Relaxed structures: CuAu(101) on MgO(001) (rock salt structure)

The metal film is strained to fit the substrate, and the learned potential PET-MAD placed it. DFT then relaxed the substrate's upper half and the film's two nearest planes, with the rest of the film rigid.

The strained film alone (32 Au and 32 Cu atoms), relaxed in r2SCAN+rVV10:
64
Lattice="2.9665 8.8994 0 -8.8994 5.9329 0 0 0 27.2022" pbc="T T F"
Au -1.061 2.144 14.639
Au -3.281 3.636 14.64
Au -5.507 5.114 14.64
Au 1.533 5.852 14.642
Au -7.735 6.595 14.638
Au -0.689 7.339 14.64
Au -2.916 8.82 14.646
Au -5.141 10.302 14.64
Cu -0.868 4.759 14.764
Cu -3.085 6.246 14.761
Cu -5.307 7.72 14.764
Cu 1.734 8.464 14.761
Cu -7.537 9.206 14.761
Cu -0.494 9.954 14.767
Cu -2.709 11.429 14.789
Cu -4.938 12.914 14.761
Cu -0.221 1.002 16.958
Cu -2.445 2.483 16.956
Au -0.033 3.598 17.041
Cu -4.671 3.966 16.955
Cu -6.897 5.452 16.957
Cu 0.15 6.193 16.958
Cu -2.075 7.673 16.955
Au -6.709 8.049 17.042
Au 0.338 8.789 17.043
Cu -4.301 9.16 16.958
Cu -6.524 10.643 16.958
Au -4.113 11.757 17.043
Au -6.337 13.24 17.042
Au -2.258 5.08 17.051
Au -4.486 6.564 17.055
Au -1.888 10.27 17.051
Au -1.521 1.475 19.301
Au -3.746 2.958 19.301
Cu -1.335 4.071 19.301
Au -5.97 4.441 19.301
Au 1.075 5.183 19.301
Cu -3.56 5.554 19.301
Au -8.195 5.925 19.301
Au -1.15 6.666 19.301
Cu -5.785 7.037 19.301
Cu 1.26 7.779 19.301
Au -3.375 8.15 19.301
Cu -8.01 8.52 19.301
Cu -0.965 9.262 19.301
Au -5.6 9.633 19.301
Cu -3.189 10.745 19.301
Cu -5.414 12.228 19.301
Au -0.5 2.934 21.517
Au -2.724 4.417 21.517
Cu -0.314 5.529 21.517
Au -4.949 5.9 21.517
Au 2.096 6.642 21.517
Cu -2.539 7.013 21.517
Au -7.174 7.384 21.517
Au -0.129 8.125 21.517
Cu -4.764 8.496 21.517
Cu 2.282 9.238 21.517
Au -2.354 9.608 21.517
Cu -6.989 9.979 21.517
Cu 0.057 10.721 21.517
Au -4.579 11.092 21.517
Cu -2.168 12.204 21.517
Cu -4.393 13.687 21.517

The substrate's slab alone (44 Mg and 44 O atoms), relaxed in r2SCAN+rVV10:
88
Lattice="2.9665 8.8994 0 -8.8994 5.9329 0 0 0 27.2022" pbc="T T F"
Mg 0 0 5.54
O -1.483 1.483 5.5
Mg -2.966 2.966 5.54
Mg 0 2.966 5.54
O -4.45 4.45 5.5
O -1.483 4.45 5.5
O 1.483 4.45 5.5
Mg -5.933 5.933 5.54
Mg -2.966 5.933 5.54
Mg 0 5.933 5.54
O -7.416 7.416 5.5
O -4.45 7.416 5.5
O -1.483 7.416 5.5
O 1.483 7.416 5.5
Mg -5.933 8.899 5.54
Mg -2.966 8.899 5.54
Mg 0 8.899 5.54
O -4.45 10.383 5.5
O -1.483 10.383 5.5
Mg -5.933 11.866 5.54
Mg -2.966 11.866 5.54
O -4.45 13.349 5.5
O 0 0 7.622
Mg -1.483 1.483 7.622
O -2.966 2.966 7.622
O 0 2.966 7.622
Mg -4.45 4.45 7.622
Mg -1.483 4.45 7.622
Mg 1.483 4.45 7.622
O -5.933 5.933 7.622
O -2.966 5.933 7.622
O 0 5.933 7.622
Mg -7.416 7.416 7.622
Mg -4.45 7.416 7.622
Mg -1.483 7.416 7.622
Mg 1.483 7.416 7.622
O -5.933 8.899 7.622
O -2.967 8.899 7.622
O 0 8.899 7.622
Mg -4.45 10.383 7.622
Mg -1.483 10.383 7.622
O -5.933 11.866 7.622
O -2.966 11.866 7.622
Mg -4.45 13.349 7.622
Mg 0 0 9.72
O -1.483 1.483 9.72
Mg -2.966 2.966 9.72
Mg 0 2.966 9.72
O -4.45 4.45 9.72
O -1.483 4.45 9.72
O 1.483 4.45 9.72
Mg -5.933 5.933 9.72
Mg -2.966 5.933 9.72
Mg 0 5.933 9.72
O -7.416 7.416 9.72
O -4.45 7.416 9.72
O -1.483 7.416 9.72
O 1.483 7.416 9.72
Mg -5.933 8.899 9.72
Mg -2.967 8.899 9.72
Mg 0 8.899 9.72
O -4.45 10.383 9.72
O -1.483 10.383 9.72
Mg -5.933 11.866 9.72
Mg -2.966 11.866 9.72
O -4.45 13.349 9.72
O 0 0 11.841
Mg -1.483 1.483 11.801
O -2.967 2.966 11.841
O 0 2.966 11.841
Mg -4.45 4.45 11.801
Mg -1.483 4.45 11.801
Mg 1.483 4.45 11.801
O -5.933 5.933 11.841
O -2.967 5.933 11.841
O 0 5.933 11.841
Mg -7.416 7.416 11.801
Mg -4.45 7.416 11.801
Mg -1.483 7.416 11.801
Mg 1.483 7.416 11.801
O -5.933 8.899 11.841
O -2.967 8.899 11.841
O 0 8.899 11.841
Mg -4.45 10.383 11.801
Mg -1.483 10.383 11.801
O -5.933 11.866 11.841
O -2.967 11.866 11.841
Mg -4.45 13.349 11.801

The strained film alone (32 Au and 32 Cu atoms), relaxed in r2SCAN+rVV10:
64
Lattice="2.9665 8.8994 0 -8.8994 5.9329 0 0 0 27.2022" pbc="T T F"
Au -1.209 1.959 13.927
Au -3.433 3.442 13.927
Au -5.658 4.925 13.927
Au 1.387 5.667 13.927
Au -7.883 6.408 13.927
Au -0.838 7.15 13.927
Au -3.063 8.633 13.927
Au -5.287 10.117 13.927
Cu -1.009 4.568 14.021
Cu -3.234 6.051 14.021
Cu -5.459 7.534 14.021
Cu 1.587 8.276 14.021
Cu -7.684 9.018 14.021
Cu -0.638 9.759 14.021
Cu -2.863 11.243 14.021
Cu -5.088 12.726 14.021
Cu -0.329 0.868 16.239
Cu -2.554 2.351 16.239
Cu -4.779 3.835 16.239
Cu -7.004 5.318 16.239
Cu 0.042 6.06 16.239
Cu -2.183 7.543 16.239
Cu -4.408 9.026 16.239
Cu -6.633 10.509 16.239
Au -0.143 3.465 16.312
Au -2.368 4.948 16.312
Au -4.592 6.431 16.312
Au -6.817 7.914 16.312
Au 0.228 8.656 16.312
Au -1.997 10.139 16.312
Au -4.222 11.622 16.312
Au -6.446 13.106 16.312
Au -1.618 1.358 18.571
Cu 0.792 2.471 18.571
Au -3.843 2.842 18.571
Cu -1.433 3.954 18.571
Au -6.068 4.325 18.571
Au 0.977 5.066 18.571
Cu -3.658 5.437 18.571
Au -8.293 5.808 18.571
Au -1.248 6.55 18.571
Cu -5.883 6.92 18.571
Cu 1.163 7.662 18.571
Au -3.473 8.033 18.571
Cu -1.062 9.145 18.571
Au -5.697 9.516 18.571
Cu -3.287 10.629 18.571
Cu -5.512 12.112 18.571
Au -0.597 2.817 20.787
Au -2.822 4.301 20.787
Cu -0.412 5.413 20.787
Au -5.047 5.784 20.787
Au 1.998 6.525 20.787
Cu -2.637 6.896 20.787
Au -7.272 7.267 20.787
Au -0.226 8.009 20.787
Cu -4.862 8.379 20.787
Cu 2.184 9.121 20.787
Au -2.451 9.492 20.787
Cu -7.086 9.863 20.787
Cu -0.041 10.604 20.787
Au -4.676 10.975 20.787
Cu -2.266 12.087 20.787
Cu -4.491 13.571 20.787
